Relaxed point defects in ScSe2 (C2/m)

Each is one defect in a periodic cell, named by the atoms that it adds and removes. Nearby atoms may have rearranged, and its site needn't be the most stable one. Unless it was free, the lattice is the bulk crystal's, which may come from another functional.

One interstitial Se atom (Sc16Se33, charge +2), loosely relaxed in r2SCAN:
49
Lattice="0.9087 7.7821 -5.2898 0.9087 -7.7821 -5.2898 -14.2571 0 -0.035" pbc="T T T"
Sc -10.315 -0.011 -9.702
Se -4.968 0.008 -9.489
Se -8.262 -1.901 -9.301
Se -1.155 -0.002 -8.988
Se -5.89 1.914 -7.738
Se -10.437 -3.866 -6.998
Se -10.353 -0.014 -6.97
Se -10.37 3.917 -6.971
Sc -8.633 -2.027 -6.665
Sc -8.566 1.959 -6.724
Se -3.245 -1.905 -6.622
Se -3.239 5.797 -6.619
Se 0.561 -2.034 -6.485
Se -2.954 1.949 -6.532
Se 0.563 5.93 -6.487
Se 0.484 -5.834 -6.38
Se -6.647 -3.904 -6.442
Se 0.653 1.945 -6.399
Sc -1.396 -3.894 -6.274
Se -6.587 3.908 -6.277
Se -6.625 0.018 -6.225
Sc -1.208 -0.041 -6.236
Sc -1.201 3.932 -6.238
Sc -11.233 -3.857 -4.413
Sc -11.015 0.039 -4.391
Sc -11.016 3.875 -4.389
Se -12.981 -1.831 -4.271
Se -12.977 5.745 -4.273
Se -13.09 -5.83 -4.151
Se -9.482 -5.819 -4.186
Se -5.875 -3.917 -4.211
Se -12.892 1.956 -4.179
Se -5.774 3.862 -4.078
Sc -3.86 -5.835 -3.997
Se -9.175 -1.97 -4.011
Sc -3.856 -1.918 -3.999
Se -5.766 0.047 -4.038
Se -9.139 1.96 -4.034
Sc -3.802 1.952 -3.998
Sc -3.843 5.809 -3.999
Se -2.066 -3.882 -3.699
Se -2.013 -0.031 -3.668
Se -2.004 3.928 -3.667
Se -11.34 -0.016 -1.707
Sc -9.548 -1.873 -1.372
Sc -9.484 1.949 -1.383
Se -4.182 1.945 -1.342
Se -7.564 0.002 -1.134
Sc -2.3 0.005 -0.984

One interstitial Se atom (Sc16Se33, charge +4), relaxed in r2SCAN:
49
Lattice="0.9087 7.7821 -5.2898 0.9087 -7.7821 -5.2898 -14.2571 0 -0.035" pbc="T T T"
Se -4.852 0.015 -9.56
Sc -10.205 -0.105 -9.488
Se -8.285 -1.983 -9.148
Se -1.06 -0.024 -9.094
Se -8.209 1.953 -9.106
Se -5.775 1.95 -7.964
Se -10.426 -3.924 -6.788
Se -3.246 -1.988 -6.768
Se -10.458 -0.023 -6.819
Se -3.316 1.946 -6.804
Se -10.468 3.927 -6.82
Sc -8.575 -5.834 -6.527
Se -6.641 -3.905 -6.462
Sc -8.639 -2.016 -6.492
Sc -8.645 5.91 -6.489
Se 0.611 -5.834 -6.422
Sc -1.291 -3.895 -6.4
Se 0.582 -1.957 -6.429
Sc -1.326 -0.102 -6.421
Se 0.429 1.945 -6.391
Sc -8.763 1.959 -6.394
Se -6.679 3.886 -6.354
Sc -1.328 3.99 -6.428
Se 0.582 5.848 -6.43
Se -6.698 0.04 -6.324
Se -5.741 -3.923 -4.299
Se -12.85 -5.829 -4.228
Sc -3.675 -5.842 -4.227
Sc -11.112 -3.771 -4.204
Se -13.021 -1.924 -4.196
Sc -11.148 0.014 -4.224
Se -5.794 0.025 -4.162
Se -13.051 1.949 -4.189
Sc -11.154 3.889 -4.222
Se -5.79 3.895 -4.189
Se -13.022 5.826 -4.195
Sc -3.797 -1.864 -4.135
Sc -3.858 1.953 -4.096
Sc -3.788 5.772 -4.137
Se -9.19 -1.894 -3.856
Se -9.23 1.955 -3.852
Se -1.981 -3.86 -3.806
Se -2.008 0.04 -3.834
Se -2.007 3.865 -3.833
Se -4.153 -1.904 -1.478
Se -11.335 0.037 -1.5
Se -4.115 1.942 -1.477
Se -7.554 0.006 -1.146
Sc -2.194 0.005 -1.111

One interstitial Se atom (Sc16Se33, charge -4), relaxed in r2SCAN:
49
Lattice="0.9087 7.7821 -5.2898 0.9087 -7.7821 -5.2898 -14.2571 0 -0.035" pbc="T T T"
Se -4.77 0.147 -9.719
Sc -10.079 0.157 -9.62
Se -1.068 0.147 -9.086
Se -6.5 -0.017 -7.371
Se -10.415 -0.062 -6.957
Se -10.54 -3.838 -6.941
Se -10.449 3.753 -6.922
Se -3.287 -1.985 -6.758
Sc -8.442 -2.007 -6.694
Se -3.267 1.914 -6.739
Se -3.209 5.743 -6.661
Sc -8.612 -5.731 -6.617
Se -6.804 -3.951 -6.602
Sc -8.42 1.796 -6.608
Sc -8.624 5.746 -6.603
Se 0.465 -5.928 -6.408
Sc -1.385 -3.931 -6.383
Se 0.464 -1.993 -6.419
Sc -1.461 -0.068 -6.428
Se 0.466 1.836 -6.447
Sc -1.383 3.812 -6.378
Se -6.647 3.854 -6.443
Se 0.478 5.764 -6.428
Se -7.272 -0.139 -5.202
Sc -11.121 4.043 -4.353
Sc -11.105 -3.764 -4.337
Se -12.912 -1.757 -4.26
Sc -11.011 0.156 -4.318
Se -12.94 2.068 -4.276
Se -12.928 -5.724 -4.237
Se -5.684 3.974 -4.23
Se -12.929 6.048 -4.244
Sc -3.824 -5.552 -4.126
Se -5.523 -3.647 -4.079
Sc -3.711 -1.857 -4.09
Sc -3.662 2.085 -4.112
Se -9.243 5.877 -4.095
Sc -3.805 5.926 -4.149
Se -9.201 -5.657 -4.028
Se -9.269 2.124 -4.003
Se -9.294 -1.933 -3.922
Se -1.797 -3.774 -3.755
Se -1.767 0.135 -3.795
Se -1.845 4.061 -3.754
Se -5.273 0.181 -3.631
Se -11.389 -0.015 -1.655
Se -4.109 1.994 -1.383
Se -7.702 -0.02 -1.224
Sc -2.354 -0.07 -1.139

One interstitial Se atom (Sc16Se33, charge +1, atomic moments summing to 0.7 μB), loosely relaxed in r2SCAN:
49
Lattice="0.9087 7.7821 -5.2898 0.9087 -7.7821 -5.2898 -14.2571 0 -0.035" pbc="T T T"
Sc -10.273 -0.016 -9.733
Se -4.949 -0.009 -9.566
Se -1.162 0.013 -8.968
Se -6.025 1.873 -7.757
Se -10.379 -3.849 -7.021
Se -10.351 -0.016 -6.994
Se -10.348 3.925 -6.998
Sc -8.559 -1.981 -6.692
Sc -8.555 1.951 -6.72
Se -3.246 -5.834 -6.595
Se -3.254 -1.92 -6.603
Se -3.244 5.812 -6.598
Se -6.605 -3.873 -6.485
Se -3.065 1.955 -6.547
Se 0.497 -5.834 -6.381
Se 0.53 -1.99 -6.445
Se 0.573 1.945 -6.365
Se 0.537 5.892 -6.448
Sc -1.386 -3.887 -6.261
Sc -1.301 -0.027 -6.247
Se -6.608 0.051 -6.186
Se -6.583 3.853 -6.209
Sc -1.288 3.922 -6.247
Sc -11.183 -3.854 -4.443
Sc -11.012 0.023 -4.41
Sc -11.014 3.885 -4.416
Se -5.862 -3.884 -4.25
Se -13.044 -5.832 -4.16
Se -9.451 -5.822 -4.235
Se -12.961 -1.854 -4.246
Se -12.877 1.953 -4.18
Se -12.959 5.762 -4.247
Se -9.152 1.958 -4.05
Sc -3.899 -5.828 -4.014
Se -9.161 -1.972 -4.046
Sc -3.89 -1.914 -3.983
Sc -3.882 1.952 -3.975
Sc -3.874 5.811 -3.985
Se -9.161 5.882 -4.043
Se -5.768 0 -3.913
Se -5.781 3.916 -3.949
Se -2.071 -3.889 -3.68
Se -2.03 -0.008 -3.664
Se -2.023 3.911 -3.663
Se -11.279 -0.037 -1.724
Sc -9.45 -1.911 -1.394
Sc -9.437 1.948 -1.41
Se -7.504 -0.011 -1.219
Sc -2.292 -0.001 -0.97

One interstitial Se atom (Sc16Se33, charge +3, atomic moments summing to 0.7 μB), loosely relaxed in r2SCAN:
49
Lattice="0.9087 7.7821 -5.2898 0.9087 -7.7821 -5.2898 -14.2571 0 -0.035" pbc="T T T"
Sc -10.193 -0.097 -9.488
Se -4.885 0.021 -9.498
Se -8.292 -1.98 -9.172
Se -1.1 0.015 -9.113
Se -8.175 1.95 -9.127
Se -5.777 1.947 -7.964
Se -10.421 -3.953 -6.771
Se -3.238 -1.982 -6.766
Se -10.436 -0.026 -6.817
Se -3.355 1.95 -6.791
Se -10.428 3.882 -6.801
Se -6.61 -3.872 -6.677
Sc -8.525 -5.817 -6.526
Sc -8.599 -2.017 -6.473
Sc -8.639 5.897 -6.485
Se 0.586 -5.831 -6.422
Sc -1.314 -3.897 -6.409
Se 0.567 -1.958 -6.424
Sc -1.345 -0.094 -6.433
Sc -8.681 1.911 -6.394
Se 0.423 1.947 -6.388
Se -6.643 3.883 -6.421
Sc -1.341 3.988 -6.426
Se 0.577 5.847 -6.429
Se -6.747 -0.081 -6.093
Se -5.685 -3.803 -4.528
Se -12.854 -5.828 -4.237
Sc -3.754 -5.793 -4.228
Sc -11.098 -3.777 -4.193
Se -13.008 -1.916 -4.198
Sc -11.122 0.017 -4.212
Se -13.023 1.949 -4.201
Sc -11.13 3.889 -4.214
Se -5.822 3.904 -4.219
Se -13.018 5.83 -4.193
Sc -3.834 -1.869 -4.146
Sc -3.909 1.931 -4.1
Sc -3.798 5.78 -4.134
Se -9.2 -1.9 -3.856
Se -5.822 -0.014 -3.943
Se -2.013 0.068 -3.852
Se -9.206 1.956 -3.858
Se -1.996 -3.858 -3.805
Se -2.022 3.847 -3.834
Se -11.323 0.052 -1.498
Se -4.137 1.945 -1.477
Se -4.146 -1.904 -1.449
Se -7.524 -0.009 -1.117
Sc -2.216 0.009 -1.119

Sc in place of one Se atom (Sc17Se31, charge +1), loosely relaxed in r2SCAN:
48
Lattice="0.9087 7.7821 -5.2898 0.9087 -7.7821 -5.2898 -14.2571 0 -0.035" pbc="T T T"
Se -4.784 -0.06 -9.606
Sc -10.134 -0.025 -9.42
Se -8.256 1.928 -9.088
Se -8.201 -1.991 -9.027
Se -1.068 0.01 -9.027
Sc -5.801 -1.73 -7.763
Se -10.449 -3.805 -6.75
Se -3.319 -1.823 -6.733
Se -10.445 0.145 -6.733
Se -3.318 2.103 -6.698
Se -10.359 3.939 -6.716
Sc -8.627 -5.787 -6.405
Sc -8.437 1.974 -6.384
Se 0.5 2.119 -6.352
Sc -1.372 4.043 -6.36
Sc -8.568 5.938 -6.407
Se 0.488 -5.692 -6.334
Se -6.745 -3.772 -6.286
Sc -1.37 -3.789 -6.348
Sc -8.701 -1.787 -6.271
Se 0.436 -1.773 -6.325
Sc -1.384 0.224 -6.347
Se -6.626 4.035 -6.321
Se 0.493 5.999 -6.313
Se -6.655 -0.025 -5.986
Sc -11.081 3.761 -4.158
Sc -3.696 5.828 -4.172
Se -12.958 -5.941 -4.134
Sc -3.816 -5.827 -4.095
Sc -11.105 -3.976 -4.139
Se -5.743 -3.935 -4.088
Se -12.985 -2.019 -4.144
Sc -11.105 -0.073 -4.132
Se -12.981 1.859 -4.139
Sc -3.7 2.099 -4.071
Se -5.732 3.876 -4.107
Se -12.887 5.772 -4.145
Sc -3.793 -2.119 -4.046
Se -2.159 -0.024 -3.785
Se -9.192 1.881 -3.773
Se -1.946 -3.93 -3.745
Se -9.218 -2.026 -3.738
Se -1.881 3.892 -3.738
Se -4.218 -1.815 -1.476
Se -11.375 0.058 -1.442
Se -4.218 2.085 -1.449
Se -7.573 0.133 -1.239
Sc -2.304 0.154 -1.075

Sc in place of one Se atom (Sc17Se31, charge +3), loosely relaxed in r2SCAN:
48
Lattice="0.9087 7.7821 -5.2898 0.9087 -7.7821 -5.2898 -14.2571 0 -0.035" pbc="T T T"
Se -4.382 0.042 -9.733
Sc -10.31 -0.016 -9.424
Se -8.354 -2.008 -9.027
Se -1.074 0.045 -9.043
Se -8.326 1.958 -9.019
Sc -6.737 -0.046 -8.673
Se -10.436 -3.838 -6.69
Se -3.209 -1.949 -6.734
Se -10.364 -0.035 -6.674
Se -3.215 2.003 -6.728
Se -10.413 3.758 -6.695
Sc -8.622 -5.706 -6.396
Sc -1.278 -3.863 -6.36
Sc -1.363 0.033 -6.367
Sc -1.285 3.923 -6.369
Sc -8.592 5.618 -6.387
Se 0.579 -5.826 -6.314
Se -6.598 -3.934 -6.34
Se 0.554 -1.882 -6.297
Se 0.554 1.939 -6.312
Se -6.584 3.842 -6.331
Se 0.58 5.878 -6.305
Sc -8.489 -1.949 -6.216
Sc -8.483 1.856 -6.211
Se -6.564 -0.046 -6.085
Se -13.004 -5.822 -4.084
Sc -3.704 -5.635 -4.105
Se -5.784 -3.852 -4.112
Sc -11.192 -3.827 -4.134
Sc -3.808 -2.034 -4.134
Se -13.007 -1.893 -4.074
Sc -11.066 -0.014 -4.1
Se -13.012 1.869 -4.089
Sc -3.791 2.133 -4.117
Sc -11.195 3.802 -4.139
Se -5.772 3.94 -4.103
Sc -3.687 5.734 -4.108
Se -13.007 5.802 -4.076
Se -1.889 -3.766 -3.761
Se -2.198 0.038 -3.8
Se -1.873 3.855 -3.759
Se -9.216 -2.008 -3.707
Se -9.208 1.975 -3.713
Se -4.116 -1.937 -1.443
Se -11.219 -0.042 -1.39
Se -4.104 1.997 -1.44
Sc -2.257 0.03 -1.079
Se -7.848 -0.028 -0.836

Sc in place of one Se atom (Sc17Se31, charge -1), loosely relaxed in r2SCAN:
48
Lattice="0.9087 7.7821 -5.2898 0.9087 -7.7821 -5.2898 -14.2571 0 -0.035" pbc="T T T"
Se -4.901 0 -9.425
Sc -8.892 -0.021 -9.145
Se -1.221 0.012 -9.08
Sc 1.456 0.02 -9.092
Se -10.874 -1.605 -8.366
Se -10.857 1.542 -8.27
Se -10.51 -4.379 -6.855
Se -3.263 -2.003 -6.758
Se -7.656 -0.024 -6.817
Se -3.261 2.039 -6.752
Se -10.492 4.343 -6.842
Se -6.596 -3.735 -6.588
Sc -8.837 -2.258 -6.619
Sc -8.783 2.23 -6.619
Se -6.569 3.732 -6.585
Sc -8.325 -5.846 -6.537
Se 0.419 1.941 -6.538
Sc -8.318 5.824 -6.542
Se 0.429 -1.892 -6.447
Sc -1.559 0.019 -6.411
Sc -1.348 -3.978 -6.338
Sc -1.349 4.032 -6.339
Se 0.411 -5.907 -5.77
Se 0.395 5.97 -5.801
Sc -11.108 -4.029 -4.275
Se -5.791 -3.801 -4.348
Se -12.985 2.016 -4.345
Se -5.774 3.815 -4.347
Sc -11.035 3.938 -4.267
Se -13.022 -2.062 -4.241
Se -5.703 0.018 -4.239
Sc -3.96 -5.73 -4.142
Sc -3.993 -1.801 -4.148
Sc -3.976 1.825 -4.147
Sc -3.946 5.748 -4.142
Se -8.73 -5.33 -3.985
Se -9.365 -1.882 -4.037
Se -9.321 1.815 -4.021
Se -8.701 5.306 -3.986
Se -2.106 -3.821 -3.757
Sc -11.245 -0.027 -3.811
Se -1.944 0.011 -3.844
Se -2.082 3.842 -3.757
Se -4.141 -1.905 -1.411
Se -4.145 1.953 -1.408
Se -11.131 -0.019 -1.249
Se -7.319 -0.002 -1.16
Sc -2.256 0.027 -1.246

Sc in place of one Se atom (Sc17Se31, charge -3), loosely relaxed in r2SCAN:
48
Lattice="0.9087 7.7821 -5.2898 0.9087 -7.7821 -5.2898 -14.2571 0 -0.035" pbc="T T T"
Se -4.92 0.03 -9.445
Se -1.363 0.117 -9.294
Sc -8.945 -0.058 -9.069
Sc 1.307 -0.154 -8.989
Se -10.881 -1.686 -8.337
Se -10.946 1.5 -8.329
Se 0.334 -1.697 -6.948
Se -3.292 2.09 -6.884
Se -3.298 -1.972 -6.843
Se -10.594 -4.444 -6.689
Se -7.802 -0.089 -6.678
Sc -1.532 0.03 -6.589
Sc -8.944 2.15 -6.551
Se -10.565 4.221 -6.603
Sc -1.235 -3.811 -6.51
Se -6.699 -3.747 -6.478
Sc -8.966 -2.299 -6.516
Se 0.386 2.049 -6.55
Se -6.688 3.641 -6.493
Sc -1.396 4.12 -6.476
Sc -8.424 -5.891 -6.431
Sc -8.417 5.745 -6.416
Se 0.321 6.044 -5.881
Se 0.329 -5.859 -5.809
Se -12.951 1.965 -4.378
Sc -3.98 -5.66 -4.283
Se -5.821 -3.751 -4.268
Se -5.693 0.025 -4.307
Sc -3.963 1.828 -4.274
Se -5.788 3.796 -4.288
Sc -3.971 -1.776 -4.234
Sc -3.984 5.765 -4.243
Sc -11.123 -3.899 -4.064
Sc -10.954 3.816 -4.068
Se -12.849 -2.053 -4.04
Se -1.947 0.033 -3.975
Se -2.084 -3.782 -3.884
Se -9.251 -1.927 -3.88
Se -9.257 1.741 -3.883
Se -2.119 3.838 -3.932
Se -8.734 -5.402 -3.85
Se -8.682 5.309 -3.845
Sc -11.261 -0.154 -3.727
Se -4.15 2.113 -1.558
Se -4.2 -1.836 -1.506
Sc -2.274 0.149 -1.335
Se -11.189 -0.085 -1.127
Se -7.42 -0.057 -1.15

Sc in place of one Se atom (Sc17Se31, charge -2, atomic moments summing to 0.7 μB), loosely relaxed in r2SCAN:
48
Lattice="0.9087 7.7821 -5.2898 0.9087 -7.7821 -5.2898 -14.2571 0 -0.035" pbc="T T T"
Se -4.897 -0.022 -9.43
Se -1.29 -0.058 -9.192
Sc -8.905 0.029 -9.117
Sc 1.386 0.11 -9.027
Se -10.894 -1.535 -8.337
Se -10.838 1.635 -8.337
Se -3.258 -2.045 -6.816
Se 0.385 1.805 -6.816
Se -3.268 1.998 -6.795
Se -10.547 -4.291 -6.711
Se -7.723 0.037 -6.745
Se -10.533 4.398 -6.746
Sc -8.882 -2.192 -6.586
Sc -8.877 2.259 -6.554
Sc -8.37 -5.788 -6.473
Se -6.634 -3.676 -6.528
Se 0.42 -1.978 -6.487
Sc -1.527 -0.009 -6.498
Se -6.63 3.729 -6.509
Sc -8.36 5.858 -6.481
Sc -1.359 -4.062 -6.41
Sc -1.284 3.927 -6.429
Se 0.361 -5.997 -5.843
Se 0.355 5.92 -5.783
Se -5.769 -3.792 -4.309
Se -12.953 -2.02 -4.302
Se -5.674 -0.003 -4.276
Se -12.836 1.981 -4.327
Se -5.784 3.771 -4.286
Sc -3.963 -5.744 -4.195
Sc -3.959 -1.815 -4.208
Sc -3.952 1.799 -4.192
Sc -3.951 5.693 -4.204
Sc -10.953 -3.887 -4.145
Sc -11.056 3.909 -4.137
Se -9.248 -1.796 -3.951
Se -8.663 -5.32 -3.904
Se -2.096 -3.827 -3.853
Se -1.925 -0.012 -3.911
Se -9.241 1.88 -3.931
Se -8.71 5.356 -3.907
Sc -11.212 0.06 -3.777
Se -2.058 3.809 -3.823
Se -4.146 -2.026 -1.481
Se -4.172 1.891 -1.46
Sc -2.271 -0.071 -1.29
Se -11.152 0.038 -1.189
Se -7.368 0.033 -1.145

Sc in place of one Se atom (Sc17Se31, charge -4, atomic moments summing to 0.7 μB), relaxed in r2SCAN:
48
Lattice="0.9087 7.7821 -5.2898 0.9087 -7.7821 -5.2898 -14.2571 0 -0.035" pbc="T T T"
Se -4.903 0.042 -9.436
Se -1.362 0.132 -9.282
Sc -8.929 -0.056 -9.082
Sc 1.31 -0.149 -8.991
Se -10.881 -1.693 -8.379
Se -10.952 1.5 -8.379
Se 0.335 -1.712 -6.957
Se -3.282 2.08 -6.878
Se -3.3 -1.977 -6.836
Se -10.638 -4.441 -6.665
Se -7.805 -0.097 -6.67
Sc -1.524 0.023 -6.578
Sc -8.953 2.136 -6.569
Se -10.604 4.189 -6.598
Se -6.746 -3.787 -6.485
Sc -1.238 -3.815 -6.506
Sc -8.986 -2.309 -6.543
Se 0.384 2.022 -6.526
Se -6.726 3.63 -6.502
Sc -1.382 4.103 -6.475
Sc -8.47 -5.879 -6.437
Sc -8.455 5.71 -6.439
Se 0.313 6.04 -5.887
Se 0.306 -5.868 -5.83
Sc -3.987 -5.642 -4.282
Se -5.807 -3.734 -4.27
Se -5.683 0.038 -4.314
Sc -3.965 1.851 -4.269
Se -12.921 1.995 -4.322
Se -5.762 3.825 -4.289
Sc -3.967 -1.767 -4.233
Sc -3.975 5.772 -4.241
Sc -11.07 -3.873 -4.05
Sc -10.899 3.799 -4.052
Se -12.816 -2.038 -4.05
Se -1.945 0.045 -3.96
Se -2.077 -3.772 -3.883
Se -9.227 -1.902 -3.894
Se -9.22 1.741 -3.884
Se -2.108 3.839 -3.927
Se -8.658 5.345 -3.861
Se -8.725 -5.417 -3.837
Sc -11.23 -0.124 -3.715
Se -4.16 2.11 -1.553
Se -4.21 -1.857 -1.509
Sc -2.3 0.134 -1.327
Se -11.217 -0.099 -1.132
Se -7.461 -0.067 -1.123

Se in place of one Sc atom (Sc15Se33, charge +1), relaxed in r2SCAN:
48
Lattice="0.9087 7.7821 -5.2898 0.9087 -7.7821 -5.2898 -14.2571 0 -0.035" pbc="T T T"
Se -10.231 0.003 -9.544
Se -4.904 0.002 -9.468
Se -8.277 -1.932 -9.107
Se -1.141 0.003 -9.123
Se -8.279 1.936 -9.106
Se -10.348 -3.896 -6.76
Se -3.241 -1.945 -6.784
Se -10.424 0 -6.833
Se -3.242 1.936 -6.784
Se -10.344 3.902 -6.759
Se -6.583 -3.887 -6.483
Se -6.582 3.891 -6.484
Sc -8.47 -5.823 -6.372
Se 0.548 -5.849 -6.419
Sc -1.393 -3.884 -6.414
Sc -8.464 -1.959 -6.418
Se 0.526 -1.966 -6.43
Se -6.601 0.003 -6.402
Sc -1.361 -0.005 -6.414
Sc -8.465 1.96 -6.417
Se 0.525 1.959 -6.444
Sc -1.394 3.873 -6.415
Sc -8.466 5.825 -6.368
Se 0.546 5.837 -6.408
Se -12.931 -5.915 -4.243
Sc -3.918 -5.837 -4.191
Sc -11.016 -3.853 -4.177
Se -5.819 -3.884 -4.242
Se -12.952 -1.977 -4.23
Sc -3.907 -1.939 -4.189
Sc -11.042 0.001 -4.247
Se -5.8 0.003 -4.176
Sc -3.908 1.946 -4.192
Se -12.95 1.979 -4.246
Sc -11.015 3.858 -4.177
Se -5.819 3.891 -4.243
Sc -3.916 5.844 -4.189
Se -12.928 5.916 -4.235
Se -2.033 -3.893 -3.821
Se -9.212 -1.879 -3.825
Se -2.037 0.003 -3.826
Se -9.214 1.883 -3.821
Se -2.032 3.898 -3.82
Se -4.147 -1.954 -1.496
Se -4.146 1.947 -1.496
Se -11.336 0 -1.446
Se -7.502 0.004 -1.123
Sc -2.3 -0.005 -1.132

Se in place of one Sc atom (Sc15Se33, charge -1), loosely relaxed in r2SCAN:
48
Lattice="0.9087 7.7821 -5.2898 0.9087 -7.7821 -5.2898 -14.2571 0 -0.035" pbc="T T T"
Se -10.758 0.089 -9.552
Se -4.901 -0.038 -9.48
Se -1.151 -0.021 -9.155
Se -8.258 -1.947 -9.093
Se -8.325 1.901 -9.117
Se -10.446 -3.889 -6.768
Se -3.239 -1.915 -6.815
Se -3.225 1.934 -6.807
Se -10.45 3.893 -6.768
Se -10.29 -0.011 -6.577
Se 0.464 -5.778 -6.471
Sc -1.396 -3.843 -6.459
Se -6.582 0.012 -6.466
Sc -1.385 3.887 -6.452
Sc -8.541 -5.846 -6.403
Se -6.622 -3.881 -6.404
Sc -8.532 -1.908 -6.426
Se 0.535 -1.936 -6.386
Sc -1.331 0.013 -6.433
Sc -8.532 1.921 -6.424
Se 0.537 1.967 -6.392
Se -6.631 3.911 -6.407
Se 0.496 5.843 -6.428
Sc -8.554 5.869 -6.382
Se -13.116 -5.88 -4.199
Sc -3.94 -5.878 -4.235
Se -5.806 -3.937 -4.18
Se -12.855 -1.984 -4.216
Sc -3.942 -1.994 -4.238
Se -5.803 -0.038 -4.232
Sc -3.933 1.907 -4.236
Se -12.85 1.992 -4.222
Se -5.797 3.848 -4.192
Sc -3.942 5.795 -4.236
Se -13.075 5.909 -4.194
Sc -10.892 -3.9 -4.124
Sc -10.885 0.01 -4.117
Sc -10.893 3.935 -4.126
Se -2.041 -3.921 -3.866
Se -2.054 -0.029 -3.861
Se -2.046 3.879 -3.868
Se -9.055 -2.058 -3.787
Se -9.066 2.046 -3.798
Se -11.16 0.001 -1.594
Se -4.152 -1.946 -1.529
Se -4.164 1.965 -1.524
Sc -2.305 0.03 -1.179
Se -7.531 0.008 -1.117
